Relaxed structures: P63/mcm Zr5Ge3(10-10) on R-3c LaCuO3(10-14)

1 cell of Zr5Ge3(10-10) on 1 of LaCuO3(10-14), with [0001] along [1-210]; the film is strained by −2.2% and −4.7% in the plane and +2.6% along its normal. The learned potential PET-MAD placed the film on the substrate, for up to three pairs of terminations. DFT then relaxed up to 6 Å on each side of the interface, with the rest of the substrate held and the rest of the film rigid, and the same atoms of each slab alone.

The interface (10 Cu, 12 Ge, 10 La, 30 O and 20 Zr atoms), relaxed in r2SCAN+rVV10:
82
Lattice="5.4696 0 0 0 7.6867 0 0 0 40.32" pbc="T T F"
O 1.741 3.692 6.546
O 3.726 7.533 6.552
Cu 0.138 3.624 7.495
Cu 5.334 7.467 7.496
O 0.215 1.701 7.57
La 2.701 1.687 7.566
La 2.767 5.53 7.568
O 5.262 5.546 7.576
O 4.037 3.493 8.568
O 1.433 7.339 8.572
O 1.268 3.834 9.161
O 4.204 7.678 9.162
O 2.49 1.778 10.229
La 5.467 1.782 10.222
La 0.003 5.625 10.22
O 2.98 5.619 10.228
Cu 2.749 3.7 10.252
Cu 2.72 7.544 10.252
O 4.237 3.536 11.426
O 1.236 7.379 11.427
O 3.974 0.062 11.727
O 1.496 3.905 11.727
O 0.257 1.825 12.95
La 2.735 1.825 12.95
Cu 0 3.746 12.95
La 2.735 5.668 12.95
O 5.212 5.668 12.95
Cu 0 7.59 12.95
O 4.03 3.529 14.164
O 1.417 7.416 14.24
O 4.196 0.116 14.486
O 1.224 3.968 14.576
La 5.405 1.964 15.478
La 0.057 5.839 15.511
Cu 2.74 3.776 15.727
O 3.024 5.667 15.677
O 2.41 1.867 15.754
Cu 2.726 7.607 15.755
O 4.201 3.62 17.098
O 1.388 7.297 17.279
O 4.138 0.063 17.419
O 1.456 3.832 17.92
La 2.997 5.619 18.127
La 2.665 1.851 18.154
Cu 5.463 0.244 18.652
Cu 5.352 3.582 18.87
O 1.113 0.894 19.995
O 4.972 5.311 20.041
O 3.84 3.009 20.057
O 2.297 5.914 20.395
Zr 5.089 1.837 21.15
Zr 2.197 7.646 21.461
Zr 3.597 4.653 21.585
Zr 0.796 4.887 21.593
Ge 2.055 2.546 22.512
Ge 4.906 7.129 22.457
Ge 5.003 3.298 23.73
Ge 2.213 6.23 23.858
Zr 0.826 0.914 24.349
Zr 3.557 0.985 24.311
Zr 2.195 3.822 24.934
Zr 4.923 5.726 24.882
Ge 4.922 0.089 26.65
Ge 2.186 1.759 26.649
Zr 2.188 6.594 26.649
Zr 4.924 2.941 26.651
Zr 2.188 3.771 28.489
Zr 4.921 5.766 28.491
Zr 0.82 0.926 29.004
Zr 3.555 0.925 29.002
Ge 4.923 3.285 29.432
Ge 2.188 6.25 29.43
Ge 2.187 2.399 31.015
Ge 4.922 7.136 31.016
Zr 0.82 4.768 31.43
Zr 3.555 4.767 31.431
Zr 4.921 1.913 32.014
Zr 2.186 7.622 32.011
Zr 2.184 2.847 33.706
Zr 4.92 6.689 33.704
Ge 4.923 3.913 33.793
Ge 2.188 5.625 33.79

The strained slab of P63/mcm Zr5Ge3(10-10) alone (12 Ge and 20 Zr atoms), relaxed in r2SCAN+rVV10:
32
Lattice="5.4696 0 0 0 7.6867 0 0 0 25.6" pbc="T T F"
Zr 4.926 2.025 6.621
Zr 2.193 7.504 6.621
Zr 0.825 4.765 7.018
Zr 3.56 4.764 7.018
Ge 2.192 2.375 7.416
Ge 4.927 7.154 7.416
Ge 4.928 3.301 9.079
Ge 2.192 6.228 9.079
Zr 0.825 0.921 9.473
Zr 3.56 0.921 9.474
Zr 2.193 3.751 10.007
Zr 4.927 5.779 10.008
Ge 4.927 0.086 11.831
Ge 2.191 1.756 11.83
Zr 4.929 2.938 11.833
Zr 2.193 6.591 11.831
Zr 2.193 3.768 13.671
Zr 4.926 5.763 13.672
Zr 0.825 0.923 14.185
Zr 3.56 0.922 14.184
Ge 4.927 3.282 14.614
Ge 2.193 6.247 14.612
Ge 2.192 2.396 16.197
Ge 4.927 7.132 16.197
Zr 0.825 4.765 16.611
Zr 3.56 4.764 16.613
Zr 4.926 1.91 17.195
Zr 2.191 7.619 17.193
Zr 2.189 2.844 18.888
Zr 4.925 6.686 18.886
Ge 4.928 3.91 18.975
Ge 2.193 5.622 18.972

The interface (10 Cu, 12 Ge, 10 La, 30 O and 20 Zr atoms), relaxed in r2SCAN+rVV10:
82
Lattice="5.4696 0 0 0 7.6867 0 0 0 40.96" pbc="T T F"
O 4.43 3.675 6.816
O 4.425 7.635 6.861
Cu 2.828 3.725 7.796
Cu 2.809 7.594 7.796
O 2.447 1.822 7.857
La 5.385 1.808 7.919
La 5.31 5.649 7.852
O 2.877 5.662 7.916
O 1.282 7.429 8.902
O 1.38 3.905 9.029
O 4.1 3.575 9.352
O 4.008 0.065 9.45
La 2.696 5.646 10.479
O 5.239 5.677 10.514
O 0.277 1.839 10.572
La 2.727 1.82 10.551
Cu 0 3.753 10.572
Cu 0.023 7.599 10.55
O 1.502 7.401 11.723
O 4.006 3.593 11.854
O 4.231 0.11 12.016
O 1.239 3.954 12.016
La 0 1.873 13.239
O 2.478 1.873 13.239
Cu 2.735 3.795 13.239
La 0 5.716 13.239
O 2.992 5.716 13.239
Cu 2.735 7.638 13.239
O 1.267 7.494 14.449
O 4.13 3.638 14.511
O 3.952 0.136 14.817
O 1.473 3.959 14.825
La 2.724 1.983 15.802
La 2.746 5.815 15.792
O 0.168 1.911 16.034
Cu 5.439 3.831 16.032
O 5.271 5.737 15.999
Cu 0.01 7.663 15.984
O 1.527 7.547 17.209
O 4.024 3.777 17.388
O 4.178 7.654 17.838
O 1.328 3.86 17.903
La 0.051 1.866 18.451
La 0.01 5.752 18.462
Cu 2.679 7.644 18.907
Cu 2.746 4.152 19.047
O 1.045 7.684 19.839
O 3.697 2.168 19.908
O 4.017 4.849 20.325
Zr 3.951 3.061 21.575
Ge 1.222 4.469 21.775
Ge 3.849 6.062 21.803
Zr 1.128 7.397 21.753
O 5.275 1.405 22.201
Zr 3.914 0.42 23.567
Zr 1.165 2.376 23.57
Zr 2.554 5.223 24.146
Zr 5.278 5.226 24.103
Ge 3.887 2.887 24.614
Ge 1.202 7.571 24.637
Ge 1.169 3.752 26.154
Ge 3.927 6.716 26.151
Zr 2.546 1.391 26.605
Zr 5.279 1.394 26.576
Zr 3.911 4.236 27.113
Zr 1.179 6.233 27.113
Ge 1.178 0.555 28.954
Ge 3.911 2.225 28.953
Zr 1.18 3.407 28.955
Zr 3.913 7.06 28.953
Zr 3.911 4.238 30.747
Zr 1.177 6.232 30.747
Zr 2.545 1.394 31.321
Zr 5.28 1.393 31.32
Ge 1.177 3.773 31.702
Ge 3.912 6.698 31.699
Ge 3.913 2.883 33.369
Ge 1.179 7.589 33.365
Zr 2.546 5.236 33.738
Zr 5.28 5.237 33.739
Zr 3.912 0.347 34.158
Zr 1.176 2.439 34.156

The strained slab of P63/mcm Zr5Ge3(10-10) alone (12 Ge and 20 Zr atoms), relaxed in r2SCAN+rVV10:
32
Lattice="5.4696 0 0 0 7.6867 0 0 0 25.6" pbc="T T F"
Ge 1.18 4.456 6.595
Ge 3.916 6.083 6.595
Zr 3.915 3.304 6.725
Zr 1.181 7.236 6.725
Zr 3.916 0.425 8.409
Zr 1.181 2.428 8.409
Zr 2.548 5.27 8.971
Zr 5.283 5.27 8.97
Ge 3.916 2.896 9.406
Ge 1.18 7.644 9.406
Ge 1.18 3.786 10.981
Ge 3.916 6.755 10.98
Zr 2.548 1.427 11.42
Zr 5.283 1.427 11.42
Zr 3.915 4.272 11.93
Zr 1.182 6.269 11.93
Ge 1.181 0.591 13.77
Ge 3.915 2.26 13.769
Zr 1.184 3.443 13.771
Zr 3.917 7.096 13.769
Zr 3.915 4.274 15.564
Zr 1.181 6.268 15.563
Zr 2.548 1.429 16.137
Zr 5.284 1.428 16.137
Ge 1.181 3.809 16.518
Ge 3.916 6.734 16.516
Ge 3.917 2.918 18.186
Ge 1.183 7.624 18.182
Zr 2.55 5.272 18.555
Zr 5.284 5.272 18.556
Zr 3.915 0.383 18.974
Zr 1.179 2.475 18.973

The interface (10 Cu, 12 Ge, 10 La, 30 O and 20 Zr atoms), relaxed in r2SCAN+rVV10:
82
Lattice="5.4696 0 0 0 7.6867 0 0 0 40.32" pbc="T T F"
O 1.741 3.692 6.576
O 3.726 7.533 6.582
Cu 0.138 3.624 7.525
Cu 5.334 7.467 7.526
O 0.215 1.701 7.6
La 2.701 1.687 7.596
La 2.767 5.53 7.598
O 5.262 5.546 7.606
O 4.037 3.493 8.598
O 1.433 7.339 8.602
O 1.268 3.834 9.191
O 4.204 7.678 9.192
O 2.49 1.778 10.26
La 5.467 1.782 10.252
Cu 2.749 3.7 10.283
La 0.003 5.625 10.25
O 2.98 5.619 10.258
Cu 2.72 7.544 10.282
O 4.237 3.536 11.456
O 1.236 7.379 11.457
O 3.974 0.062 11.757
O 1.496 3.905 11.757
O 0.257 1.825 12.98
La 2.735 1.825 12.98
Cu 0 3.746 12.98
La 2.735 5.668 12.98
O 5.212 5.668 12.98
Cu 0 7.59 12.98
O 1.475 7.413 14.247
O 4.041 3.545 14.319
O 1.264 3.931 14.419
O 4.241 0.121 14.492
La 5.451 1.901 15.648
La 0.032 5.723 15.555
O 2.455 1.848 15.745
Cu 2.728 3.774 15.702
O 3.024 5.678 15.656
Cu 2.728 7.6 15.697
O 1.421 4.027 17.133
O 1.278 7.347 17.059
O 4.082 3.663 17.244
O 3.913 0.028 17.256
La 2.695 1.884 18.131
La 2.756 5.698 18.077
O 0.315 1.825 18.319
Cu 0.098 3.688 18.641
Cu 5.44 7.674 18.561
O 5.291 5.689 18.777
O 3.636 4.388 20.512
O 1.587 7.006 20.47
Zr 5.34 5.713 20.757
Ge 4.103 0.428 21.107
Ge 1.117 3.332 21.114
Zr 2.612 5.719 21.689
Zr 1.295 0.837 21.86
Zr 3.92 2.903 21.93
Zr 3.981 0.064 23.848
Zr 1.245 3.722 23.851
Ge 4.049 4.878 23.869
Ge 1.184 6.603 23.861
Zr 1.251 0.905 25.685
Zr 3.99 2.897 25.7
Zr 2.619 5.744 26.191
Zr 5.353 5.745 26.192
Ge 3.985 0.421 26.626
Ge 1.25 3.38 26.623
Ge 3.985 4.267 28.215
Ge 1.25 7.222 28.213
Zr 2.619 1.901 28.647
Zr 5.354 1.902 28.647
Zr 1.248 4.742 29.164
Zr 3.984 6.749 29.165
Ge 3.985 1.076 31.018
Ge 1.249 2.724 31.017
Zr 3.985 3.975 30.963
Zr 1.25 7.511 30.963
Zr 1.251 4.746 32.877
Zr 3.984 6.742 32.878
Zr 2.615 1.896 33.382
Zr 5.354 1.905 33.383
Ge 1.244 7.238 33.749
Ge 3.98 4.25 33.75

The strained slab of P63/mcm Zr5Ge3(10-10) alone (12 Ge and 20 Zr atoms), relaxed in r2SCAN+rVV10:
32
Lattice="5.4696 0 0 0 7.6867 0 0 0 25.92" pbc="T T F"
Ge 4.013 0.383 6.613
Ge 1.279 3.401 6.611
Zr 2.646 5.735 7.033
Zr 5.382 5.736 7.032
Zr 1.279 0.901 7.503
Zr 4.014 2.885 7.502
Zr 4.014 0.095 9.412
Zr 1.279 3.689 9.41
Ge 4.014 4.883 9.369
Ge 1.279 6.588 9.37
Zr 1.279 0.883 11.238
Zr 4.014 2.902 11.238
Zr 2.647 5.735 11.732
Zr 5.382 5.737 11.733
Ge 4.014 0.413 12.167
Ge 1.278 3.371 12.164
Ge 4.013 4.258 13.756
Ge 1.278 7.213 13.754
Zr 2.647 1.893 14.188
Zr 5.382 1.893 14.188
Zr 1.276 4.733 14.705
Zr 4.013 6.74 14.706
Zr 4.013 3.966 16.503
Zr 1.278 7.503 16.504
Ge 4.013 1.068 16.559
Ge 1.277 2.715 16.558
Zr 1.279 4.738 18.418
Zr 4.012 6.734 18.419
Zr 2.643 1.888 18.923
Zr 5.382 1.897 18.923
Ge 4.008 4.242 19.291
Ge 1.272 7.229 19.289
